Relaxed point defects in Y2Ir2Si (C2/c)

Each is one defect in a periodic cell, named by the atoms that it adds and removes. Nearby atoms may have rearranged, and its site needn't be the most stable one. Unless it was free, the lattice is the bulk crystal's, which may come from another functional.

One interstitial B atom (BIr32Si16Y32), relaxed in r2SCAN with the lattice free:
81
Lattice="1.4875 10.9508 -7.3032 3.1644 -0.1082 -14.7308 -11.4604 0.1389 7.3806" pbc="T T T"
Si 4.258 8.705 -20.234
Ir 2.621 8.884 -18.43
Ir 0.174 10.152 -18.286
Si 3.488 7.55 -16.543
Si -1.463 10.331 -16.482
Y 1.903 4.646 -15.799
Y 1.843 10.155 -15.786
Ir 1.864 1.871 -14.777
Ir 1.851 7.402 -14.761
Ir -3.127 10.207 -14.713
Ir -0.556 6.214 -14.635
Y -0.596 3.44 -13.613
Y -0.628 8.977 -13.563
Si 2.645 3.265 -12.906
Si -2.229 6.06 -12.87
Y 1.139 6.118 -12.167
Y -4.001 8.913 -12.18
Y 1.073 0.689 -12.147
Y -3.866 3.475 -12.125
Ir 1 3.466 -11.064
Ir -3.895 6.217 -11.084
Ir -1.388 4.738 -10.984
Ir -6.349 7.508 -10.954
Ir 1.541 8.781 -11.034
B -0.185 9.572 -10.992
Ir -1.91 10.363 -10.951
Y -1.36 7.418 -9.951
Y -1.356 1.972 -9.924
Y -6.287 4.749 -9.907
Y -6.4 10.291 -9.947
Si 1.89 2.115 -9.187
Si -3.008 4.896 -9.179
Si -3.237 10.52 -9.041
Y -4.613 7.507 -8.486
Y -4.599 2.033 -8.421
Y 0.297 4.707 -8.442
Y 0.258 10.167 -8.422
Ir 0.294 1.936 -7.36
Ir -4.659 4.786 -7.384
Ir 0.239 7.474 -7.37
Ir -2.096 0.72 -7.312
Ir -7.102 3.527 -7.279
Ir -2.151 6.258 -7.322
Ir -7.057 9.04 -7.317
Ir -4.773 10.244 -7.287
Y -7.102 0.812 -6.255
Y -7.041 6.258 -6.276
Y -2.154 3.486 -6.24
Y -2.212 8.989 -6.199
Si -3.91 0.741 -5.593
Si -8.592 8.763 -5.563
Si 1.151 3.297 -5.502
Si -3.747 6.079 -5.495
Y -5.408 3.535 -4.781
Y -0.501 6.221 -4.758
Y -0.497 0.776 -4.731
Y -5.43 8.992 -4.658
Ir -0.469 3.456 -3.698
Ir -5.321 6.216 -3.673
Ir -7.673 7.398 -3.654
Ir -5.644 0.935 -3.647
Ir -7.996 2.116 -3.628
Ir -2.857 4.727 -3.618
Y -2.996 2.076 -2.515
Y -7.91 4.797 -2.52
Y -2.93 7.505 -2.535
Y -7.828 10.371 -2.424
Si 0.372 2.134 -1.812
Si -4.502 4.929 -1.775
Si -9.407 7.592 -1.708
Y -6.276 2.075 -1.025
Y -6.215 7.521 -1.046
Ir -6.215 4.805 -0.022
Ir -3.708 0.792 0.079
Ir -8.658 3.547 0.083
Ir -8.702 9.076 0.109
Y -8.719 6.3 1.12
Y -8.704 0.825 1.185
Si -5.345 0.644 1.861
Ir -6.968 0.824 3.653
Ir -9.423 2.115 3.783
